Relaxed surfaces of ZnMgLiGaTe4 (I-4)

Miller indices refer to the conventional cell with roughly a = 6.1 Å, c = 12.2 Å. A slab's termination, or an adsorbate's site, needn't be the most stable one. Unless it was free, the lattice is the bulk crystal's, which may come from another functional.

A (102) slab (5 Ga, 5 Li, 5 Mg, 20 Te and 5 Zn atoms), relaxed in r2SCAN+rVV10 with the first 8 atoms held:
40
Lattice="6.2708 0 0 0 17.4863 0 0 0 23.2156" pbc="T T F"
Te 4.603 4.189 11.53
Te 4.748 17.396 11.546
Zn 3.135 1.997 11.589
Ga 3.135 6.368 11.589
Li 3.135 10.74 11.589
Te 4.803 12.867 11.593
Mg 3.135 15.111 11.589
Te 4.658 8.509 11.686
Te 4.778 4.417 6.804
Te 4.672 8.654 7.061
Te 4.792 12.892 7.141
Te 5.027 17.408 7.075
Li 3.427 15.255 7.429
Mg 3.585 2.159 7.697
Zn 3.558 6.384 7.756
Ga 3.548 10.816 7.859
Li 6.121 4.219 9.179
Zn 6.208 13.088 9.343
Te 1.497 15.183 9.327
Ga 6.248 17.346 9.339
Te 1.616 6.322 9.443
Mg 6.267 8.567 9.391
Te 1.533 10.905 9.421
Te 1.487 2.028 9.513
Te 1.609 1.859 13.743
Te 1.439 10.647 13.695
Mg 6.246 4.19 13.826
Te 1.618 6.434 13.752
Ga 0.041 12.846 13.774
Te 1.472 15.059 13.815
Zn 6.135 8.438 13.932
Li 6.135 17.248 13.955
Ga 3.569 1.879 15.405
Mg 3.581 10.564 15.437
Zn 3.517 15.057 15.358
Li 3.476 6.276 15.739
Te 4.895 12.96 15.984
Te 4.815 3.917 16.201
Te 4.986 8.435 16.229
Te 4.589 17.199 16.266

A (110) slab (6 Ga, 6 Li, 6 Mg, 24 Te and 6 Zn atoms), relaxed in r2SCAN+rVV10:
48
Lattice="8.8683 0 0 0 12.1852 0 0 0 27.6224" pbc="T T F"
Te 6.221 4.475 7.009
Te 2.081 10.388 7.024
Li 8.304 5.982 7.369
Zn 0.867 0.004 8.087
Te 4.244 7.432 8.985
Te 4.587 1.351 9.239
Ga 6.36 3.322 9.191
Ga 2.353 9.165 9.307
Te 8.779 1.828 9.443
Te 0.104 7.611 9.4
Mg 6.465 8.714 9.806
Mg 2.412 2.78 9.985
Zn 4.383 0.081 11.536
Te 6.621 4.616 11.499
Li 4.449 6.275 11.454
Te 2.238 10.725 11.455
Li 0.009 0.085 11.572
Zn 8.768 6.124 11.553
Te 6.589 10.769 11.636
Te 2.193 4.786 11.811
Te 8.75 7.632 13.747
Te 4.3 1.539 13.769
Mg 6.637 3.085 13.836
Mg 2.231 9.177 13.786
Ga 6.659 9.232 13.765
Te 0.118 1.54 13.876
Ga 2.209 3.139 13.857
Te 4.569 7.631 13.854
Te 6.675 10.879 15.812
Te 2.279 4.676 15.986
Zn 0.1 0.032 16.069
Zn 4.485 6.173 16.086
Li 8.859 6.177 16.051
Te 2.247 10.709 16.124
Li 4.419 0.182 16.168
Te 6.631 4.632 16.168
Mg 6.457 8.872 17.638
Mg 2.403 2.622 17.817
Te 8.764 1.519 18.222
Te 0.089 7.92 18.179
Ga 6.515 3.073 18.315
Te 4.281 7.443 18.384
Ga 2.508 9.414 18.432
Te 4.624 1.339 18.637
Zn 8.001 6.097 19.536
Li 0.565 12.074 20.253
Te 6.787 4.296 20.598
Te 2.648 10.567 20.613

A (102) slab (10 Ga, 10 Li, 10 Mg, 40 Te and 10 Zn atoms), relaxed in r2SCAN+rVV10 with the first 32 atoms held:
80
Lattice="6.2708 0 0 0 34.9726 0 0 0 25.2444" pbc="T T F"
Li 0 4.246 11.433
Te 1.668 6.372 11.437
Mg 0 8.617 11.433
Te 1.613 10.901 11.39
Zn 0 12.989 11.433
Te 1.468 15.18 11.374
Ga 0 17.36 11.433
Li 0 21.732 11.433
Te 1.668 23.859 11.437
Mg 0 26.103 11.433
Te 1.613 28.388 11.39
Zn 0 30.475 11.433
Te 1.468 32.667 11.374
Ga 0 34.847 11.433
Te 1.522 2.014 11.53
Te 1.522 19.501 11.53
Zn 3.135 1.997 13.618
Te 4.603 4.189 13.559
Ga 3.135 6.368 13.618
Li 3.135 10.74 13.618
Te 4.803 12.867 13.622
Mg 3.135 15.111 13.618
Te 4.748 17.396 13.575
Zn 3.135 19.483 13.618
Te 4.603 21.675 13.559
Ga 3.135 23.855 13.618
Li 3.135 28.226 13.618
Te 4.803 30.353 13.622
Mg 3.135 32.598 13.618
Te 4.748 34.882 13.575
Te 4.658 8.509 13.715
Te 4.658 25.995 13.715
Te 2.504 4.427 7.899
Te 5.304 4.497 8.776
Te 4.711 8.602 9.042
Te 4.946 21.916 8.981
Te 5.032 0.015 9.144
Te 4.742 26.164 9.059
Te 4.859 12.906 9.195
Te 5.054 17.395 9.154
Te 4.858 30.447 9.189
Mg 3.49 2.258 9.533
Zn 3.438 6.342 9.519
Li 3.438 15.255 9.512
Li 3.449 32.81 9.518
Ga 3.616 10.798 9.788
Mg 3.673 19.67 9.764
Zn 3.658 23.898 9.802
Ga 3.627 28.348 9.818
Te 1.499 6.276 15.75
Te 1.445 10.612 15.731
Te 1.447 28.148 15.721
Mg 6.238 3.831 15.803
Ga 0.053 12.838 15.798
Te 1.61 19.346 15.776
Te 1.61 23.922 15.771
Ga 0.06 30.366 15.815
Te 1.852 1.822 15.907
Zn 6.146 8.378 15.925
Te 1.486 15.049 15.853
Mg 6.235 21.687 15.86
Te 1.548 32.544 15.874
Li 0.019 34.755 15.927
Li 6.136 17.249 15.976
Zn 6.146 25.956 15.957
Ga 4.316 2.132 17.021
Mg 3.631 10.601 17.424
Zn 3.534 15.074 17.394
Ga 3.571 19.385 17.438
Zn 3.624 32.675 17.417
Mg 3.601 28.105 17.459
Li 3.071 6.801 17.806
Li 3.462 23.792 17.761
Te 4.919 12.971 18.022
Te 4.916 30.49 18.021
Te 4.808 21.423 18.242
Te 4.981 25.94 18.245
Te 4.777 34.804 18.221
Te 5.028 8.455 18.267
Te 4.603 17.212 18.292

A (103) slab (4 Ga, 4 Li, 4 Mg, 16 Te and 4 Zn atoms), relaxed in r2SCAN+rVV10 with the first 12 atoms held:
32
Lattice="6.2708 0 0 -3.1354 11.207 0 0 0 27.6166" pbc="T T F"
Mg 0 2.337 11.421
Te 1.613 4.585 11.825
Zn 0 6.624 12.274
Te 1.468 8.786 12.643
Ga 0 10.912 13.126
Te 4.658 1.786 13.638
Li 3.135 3.993 13.978
Te -1.468 6.078 14.397
Mg 3.135 8.28 14.83
Te -1.522 10.529 15.234
Zn 0 1.361 15.683
Te 1.468 3.522 16.052
Te 1.977 5.432 7.391
Li 0.062 3.63 7.466
Te 1.678 9.856 8.008
Mg 0.503 7.474 8.5
Te 4.568 2.73 9.222
Zn 3.513 0.314 9.334
Ga 3.099 4.907 9.683
Te -1.631 7.007 10.202
Li 2.992 9.239 10.364
Te 1.591 0.072 11.004
Ga -0.037 5.589 16.591
Te 1.447 7.758 16.978
Li -0.094 9.916 17.596
Te 4.734 0.845 17.743
Mg 3.099 3.12 18.374
Zn 3.492 7.498 18.528
Te -1.422 5.309 18.777
Ga 0.469 0.578 19.384
Te -1.703 9.451 19.778
Te 1.535 2.501 20.531

A (101) slab (3 Ga, 3 Li, 3 Mg, 12 Te and 3 Zn atoms), relaxed in r2SCAN+rVV10 with the first 10 atoms held:
24
Lattice="6.2708 0 0 -3.1354 6.852 0 0 0 30.2439" pbc="T T F"
Li 0 5.417 11.932
Te 1.522 3.334 12.736
Ga 0 1.274 13.326
Te -1.668 6.041 13.965
Zn 3.135 3.983 14.72
Te 4.748 1.991 15.346
Mg 0 6.691 16.114
Te 1.668 4.565 16.834
Li 0 2.548 17.508
Te 1.522 0.464 18.312
Te 1.388 6.363 7.209
Te 1.578 2.075 8.218
Ga 0.434 4.375 8.388
Zn 0.011 0.103 9.008
Te -1.64 4.86 9.851
Mg 3.129 2.593 10.474
Te 4.861 0.558 11.268
Ga 3.145 5.268 18.848
Te 4.528 3.116 19.566
Zn 2.986 1.075 20.418
Te 1.565 5.917 20.894
Mg 0.473 3.396 21.151
Te 1.937 1.764 22.711
Li -2.91 6.664 22.67
